Relaxed surfaces of CdPdAu6 (I4/mmm)

Miller indices refer to the conventional cell with roughly a = 4.1 Å, c = 16.4 Å. A slab's termination, or an adsorbate's site, needn't be the most stable one. Unless it was free, the lattice is the bulk crystal's, which may come from another functional.

A (114) slab (24 Au, 4 Cd and 4 Pd atoms), relaxed in r2SCAN:
32
Lattice="5.7558 0 0 2.8779 10.1824 0 0 0 21.5522" pbc="T T F"
Cd 5.751 5.34 7.124
Au 2.873 0.26 7.171
Au 5.751 0.277 7.228
Au 1.442 2.818 7.196
Au 4.306 2.819 7.202
Au 4.307 7.895 7.194
Au 7.193 7.897 7.195
Pd 2.871 5.34 7.324
Au 1.434 1.167 9.623
Au 4.315 1.167 9.623
Cd 2.874 3.678 9.585
Pd 5.752 3.7 9.59
Au 4.326 6.224 9.576
Au 7.179 6.225 9.577
Au 2.875 8.764 9.597
Au 5.753 8.815 9.609
Au 1.444 4.557 11.929
Au 4.318 4.557 11.929
Au 5.758 7.091 11.943
Pd 2.882 2.024 11.962
Cd 5.759 2.045 11.967
Au 2.881 7.142 11.956
Au 4.333 9.681 11.976
Au 7.186 9.682 11.976
Pd 5.763 0.384 14.228
Au 2.883 5.447 14.324
Cd 2.882 0.383 14.428
Au 1.436 2.906 14.356
Au 4.328 2.905 14.351
Au 5.761 5.463 14.381
Au 4.318 8.009 14.357
Au 7.205 8.011 14.358

A (114) slab with H added as an adsorbate (48 Au, 8 Cd, 1 H and 8 Pd atoms), relaxed in r2SCAN with the first 32 atoms held:
65
Lattice="2.8779 10.1824 0 -11.5116 0 0 0 0 21.5522" pbc="T T F"
Au -8.639 0.26 5.921
Au -2.883 0.26 5.921
Au -10.07 2.818 5.946
Au -4.314 2.818 5.946
Cd -5.76 5.34 5.874
Cd -0.004 5.34 5.874
Au -7.205 7.895 5.944
Au -4.318 7.897 5.945
Au -1.449 7.895 5.944
Au 1.437 7.897 5.945
Au -5.761 0.277 5.978
Au -0.005 0.277 5.978
Au -7.206 2.819 5.952
Au -1.45 2.819 5.952
Pd -8.641 5.34 6.074
Pd -2.885 5.34 6.074
Cd -8.637 3.678 8.335
Pd -5.76 3.7 8.34
Cd -2.881 3.678 8.335
Pd -0.004 3.7 8.34
Au -7.186 6.224 8.326
Au -4.333 6.225 8.327
Au -1.43 6.224 8.326
Au 1.423 6.225 8.327
Au -8.637 8.764 8.347
Au -2.881 8.764 8.347
Au -10.078 1.167 8.373
Au -7.196 1.167 8.373
Au -4.322 1.167 8.373
Au -1.44 1.167 8.373
Au -5.758 8.815 8.359
Au -0.003 8.815 8.359
Pd -8.647 2.033 10.71
Pd -2.894 2.034 10.71
Cd -0.014 2.049 10.705
Cd -5.77 2.055 10.708
Au -7.204 4.546 10.693
Au -4.334 4.549 10.694
Au -10.085 4.562 10.671
Au -1.454 4.563 10.672
Au -8.646 7.146 10.696
Au -5.77 7.094 10.678
Au -0.015 7.092 10.689
Au -2.895 7.151 10.695
Au -7.189 9.685 10.719
Au -4.335 9.701 10.741
Au -1.451 9.7 10.742
Au 1.404 9.686 10.718
Pd -5.777 0.43 13.029
Pd -0.021 0.386 12.958
Au -10.108 2.914 13.085
Au -7.248 2.932 13.148
Au -4.298 2.927 13.139
Au -1.443 2.914 13.087
Au -8.648 5.443 13.061
Au -2.902 5.444 13.065
Au -5.775 5.518 13.137
Au -0.02 5.465 13.137
Au -7.229 8.019 13.1
Au -4.322 8.022 13.097
Au -1.467 8.004 13.093
Au 1.422 7.995 13.094
Cd -8.673 0.38 13.178
Cd -2.877 0.372 13.175
H -5.777 1.978 13.922

A (114) slab with H added as an adsorbate (48 Au, 8 Cd, 1 H and 8 Pd atoms), relaxed in r2SCAN with the first 32 atoms held:
65
Lattice="2.8779 10.1824 0 -11.5116 0 0 0 0 21.5522" pbc="T T F"
Au -8.639 0.26 5.921
Au -2.883 0.26 5.921
Au -10.07 2.818 5.946
Au -4.314 2.818 5.946
Cd -5.76 5.34 5.874
Cd -0.004 5.34 5.874
Au -7.205 7.895 5.944
Au -4.318 7.897 5.945
Au -1.449 7.895 5.944
Au 1.437 7.897 5.945
Au -5.761 0.277 5.978
Au -0.005 0.277 5.978
Au -7.206 2.819 5.952
Au -1.45 2.819 5.952
Pd -8.641 5.34 6.074
Pd -2.885 5.34 6.074
Cd -8.637 3.678 8.335
Pd -5.76 3.7 8.34
Cd -2.881 3.678 8.335
Pd -0.004 3.7 8.34
Au -7.186 6.224 8.326
Au -4.333 6.225 8.327
Au -1.43 6.224 8.326
Au 1.423 6.225 8.327
Au -8.637 8.764 8.347
Au -2.881 8.764 8.347
Au -10.078 1.167 8.373
Au -7.196 1.167 8.373
Au -4.322 1.167 8.373
Au -1.44 1.167 8.373
Au -5.758 8.815 8.359
Au -0.003 8.815 8.359
Pd -8.638 2.019 10.71
Cd -5.767 2.035 10.718
Pd -2.889 2.026 10.71
Cd -0.008 2.04 10.712
Au -10.078 4.553 10.67
Au -7.205 4.554 10.667
Au -4.326 4.555 10.669
Au -1.444 4.552 10.671
Au -8.642 7.133 10.687
Au -5.749 7.094 10.703
Au -2.884 7.15 10.706
Au -0.02 7.098 10.702
Au -7.187 9.675 10.722
Au -4.334 9.683 10.731
Au -1.436 9.688 10.73
Au 1.414 9.678 10.724
Pd -0.008 0.371 12.966
Au -2.885 5.405 13.044
Pd -5.77 0.369 13.051
Au -10.088 2.907 13.091
Au -7.193 2.904 13.093
Au -4.341 2.887 13.088
Au -1.432 2.896 13.098
Au -8.642 5.429 13.069
Au -5.767 5.45 13.136
Au -0.005 5.452 13.13
Au -7.224 7.992 13.094
Au 1.453 7.991 13.093
Cd -8.663 0.391 13.167
Cd -2.868 0.39 13.171
Au -4.386 7.963 13.152
Au -1.383 7.975 13.151
H -2.889 8.892 13.788

A (114) slab with O added as an adsorbate (48 Au, 8 Cd, 1 O and 8 Pd atoms), relaxed in r2SCAN with the first 32 atoms held:
65
Lattice="2.8779 10.1824 0 -11.5116 0 0 0 0 21.5522" pbc="T T F"
Au -8.639 0.26 5.921
Au -2.883 0.26 5.921
Au -10.07 2.818 5.946
Au -4.314 2.818 5.946
Cd -5.76 5.34 5.874
Cd -0.004 5.34 5.874
Au -7.205 7.895 5.944
Au -4.318 7.897 5.945
Au -1.449 7.895 5.944
Au 1.437 7.897 5.945
Au -5.761 0.277 5.978
Au -0.005 0.277 5.978
Au -7.206 2.819 5.952
Au -1.45 2.819 5.952
Pd -8.641 5.34 6.074
Pd -2.885 5.34 6.074
Cd -8.637 3.678 8.335
Pd -5.76 3.7 8.34
Cd -2.881 3.678 8.335
Pd -0.004 3.7 8.34
Au -7.186 6.224 8.326
Au -4.333 6.225 8.327
Au -1.43 6.224 8.326
Au 1.423 6.225 8.327
Au -8.637 8.764 8.347
Au -2.881 8.764 8.347
Au -10.078 1.167 8.373
Au -7.196 1.167 8.373
Au -4.322 1.167 8.373
Au -1.44 1.167 8.373
Au -5.758 8.815 8.359
Au -0.003 8.815 8.359
Pd -8.649 2.021 10.699
Cd -5.754 2.04 10.746
Pd -2.885 2.038 10.724
Cd -0.008 2.049 10.708
Au -4.337 4.541 10.714
Au -10.084 4.56 10.676
Au -7.205 4.558 10.67
Au -1.459 4.567 10.669
Au -8.646 7.142 10.695
Au -5.775 7.101 10.668
Au -0.007 7.099 10.679
Au -2.896 7.165 10.676
Au -7.201 9.675 10.709
Au -4.336 9.692 10.739
Au 1.404 9.702 10.747
Au -1.414 9.716 10.778
Pd -5.881 0.335 12.999
Pd 0.028 0.391 12.971
Au -10.092 2.911 13.105
Au -7.261 2.945 13.055
Au -1.404 2.922 13.064
Au -8.654 5.462 13.074
Au -5.804 5.525 13.127
Au -2.892 5.475 13.064
Au -0.003 5.459 13.135
Au -1.464 7.939 13.053
Au -7.224 8.021 13.107
Au -4.348 7.996 13.089
Au 1.446 7.981 13.102
Cd -8.67 0.384 13.175
Au -4.346 3.089 13.168
Cd -2.719 0.3 13.322
O -4.43 1.235 14.177

A (114) slab with O added as an adsorbate (48 Au, 8 Cd, 1 O and 8 Pd atoms), relaxed in r2SCAN with the first 32 atoms held:
65
Lattice="2.8779 10.1824 0 -11.5116 0 0 0 0 21.5522" pbc="T T F"
Au -8.639 0.26 5.921
Au -2.883 0.26 5.921
Au -10.07 2.818 5.946
Au -4.314 2.818 5.946
Cd -5.76 5.34 5.874
Cd -0.004 5.34 5.874
Au -7.205 7.895 5.944
Au -4.318 7.897 5.945
Au -1.449 7.895 5.944
Au 1.437 7.897 5.945
Au -5.761 0.277 5.978
Au -0.005 0.277 5.978
Au -7.206 2.819 5.952
Au -1.45 2.819 5.952
Pd -8.641 5.34 6.074
Pd -2.885 5.34 6.074
Cd -8.637 3.678 8.335
Pd -5.76 3.7 8.34
Cd -2.881 3.678 8.335
Pd -0.004 3.7 8.34
Au -7.186 6.224 8.326
Au -4.333 6.225 8.327
Au -1.43 6.224 8.326
Au 1.423 6.225 8.327
Au -8.637 8.764 8.347
Au -2.881 8.764 8.347
Au -10.078 1.167 8.373
Au -7.196 1.167 8.373
Au -4.322 1.167 8.373
Au -1.44 1.167 8.373
Au -5.758 8.815 8.359
Au -0.003 8.815 8.359
Pd -8.656 2.017 10.731
Cd -5.766 2.042 10.704
Pd -2.894 2.016 10.709
Cd -0.017 2.042 10.708
Au -10.087 4.563 10.655
Au -7.206 4.554 10.655
Au -4.329 4.565 10.67
Au -1.455 4.564 10.666
Au -5.786 7.119 10.72
Au -2.889 7.136 10.686
Au -0.002 7.092 10.679
Au -8.618 7.18 10.738
Au -1.434 9.671 10.706
Au 1.429 9.691 10.745
Au -7.188 9.691 10.776
Au -4.37 9.676 10.76
Pd -5.714 0.386 12.955
Pd -0.098 0.461 13.028
Au -8.653 5.376 13.046
Au -10.111 2.949 13.057
Au -7.178 2.91 13.094
Au -4.337 2.908 13.09
Au -1.476 2.929 13.068
Au -5.752 5.43 13.122
Au -2.895 5.433 13.083
Au -0.041 5.45 13.147
Au -4.269 7.964 13.077
Au -1.451 8.009 13.109
Au 1.354 7.951 13.097
Cd -2.901 0.387 13.178
Cd -8.459 0.456 13.305
Au -7.297 7.756 13.339
O -7.28 9.69 14.16
